Relaxed structures from a DFT study of the aqueous cleavage of the Ga-N bond of GaCl2(H2O)-NH2 (a cluster model of GaN) by water; 3 further explicit waters, hydrolysis

They can include metastable forms and fragments. Learned potentials proposed many of the starting structures.

The reactants' complex (2 Cl, 1 Ga, 12 H, 1 N and 5 O atoms, singlet), relaxed in B3LYP-D4 in a continuum of water:
21
pbc="F F F"
O 0.226 1.27 1.207
Ga -1.124 0.193 1.873
Cl -2.949 1.334 2.372
Cl -0.449 -1.043 3.575
N -1.532 -1.027 0.373
O 0.913 -1.925 -0.794
O 0.356 -0.25 -2.927
O 2.472 -0.213 0.755
O -0.251 1.93 -1.393
H 0.397 2.05 1.758
H -0.653 -1.424 -0.034
H -2.13 -1.808 0.663
H -2.021 -0.533 -0.382
H 1.537 -1.399 -0.242
H 0.793 -1.382 -1.608
H 1.105 0.002 -3.488
H 0.138 0.564 -2.406
H 1.698 0.364 0.978
H 2.755 -0.589 1.602
H -1.189 2.168 -1.445
H -0.092 1.718 -0.438

The products' complex (2 Cl, 1 Ga, 12 H, 1 N and 5 O atoms, singlet), relaxed in B3LYP-D4 in a continuum of water:
21
pbc="F F F"
O -0.535 1.387 -0.785
Ga -0.869 -0.083 -1.873
Cl -3.025 -0.188 -2.419
Cl 0.359 0.033 -3.728
N 1.627 -0.921 0.952
O -0.945 1.092 1.895
O -1.862 -1.542 1.519
O -0.374 -1.546 -0.845
O 2.082 1.644 -0.132
H -0.92 2.204 -1.138
H 1.946 0.021 0.625
H -0.319 -2.371 -1.352
H 1.217 -0.839 1.888
H -1.622 1.728 2.169
H -0.826 1.246 0.923
H -1.401 -1.659 0.659
H -1.613 -0.625 1.769
H 2.418 -1.571 0.985
H 0.896 -1.264 0.276
H 1.143 1.629 -0.451
H 2.624 1.625 -0.935

A reactant or product on its own (2 Cl, 1 Ga, 4 H, 1 N and 1 O atoms, singlet), relaxed in B3LYP-D4 in a continuum of water:
9
pbc="F F F"
N -0.244 0.197 1.296
Ga 0.06 0.145 -0.677
O 0.556 -1.59 -0.988
Cl 1.63 1.647 -1.102
Cl -1.857 0.738 -1.616
H -0.501 1.136 1.623
H -0.998 -0.441 1.576
H 0.755 -1.748 -1.923
H 0.599 -0.084 1.81
